Relaxed structures: PtSTe on WTeS

In the stack, the two sheets are strained by up to about 3% to share a cell.

The stack (Pt3S7Te7W4), relaxed in r2SCAN+rVV10:
21
Lattice="6.6033 0 0 -3.3016 5.7186 0 0 0 23.6576" pbc="T T F"
Te 0 1.906 6.98
Te 3.302 1.906 6.98
Te -1.651 4.766 6.979
Te 1.651 4.765 6.98
W 3.304 0.001 8.897
W 6.602 0 8.898
W -1.651 2.86 8.898
W 1.651 2.857 8.898
S -0.003 1.906 10.391
S 3.303 1.907 10.395
S -1.649 4.77 10.385
S 1.651 4.761 10.389
Te 4.709 0.176 14.034
Te 1.415 2.077 14.031
Te -1.894 3.976 14.037
Pt 0.31 0.171 15.441
Pt 3.611 2.076 15.449
Pt 0.31 3.983 15.442
S 2.51 0.168 16.632
S -0.788 2.076 16.631
S 2.511 3.984 16.632
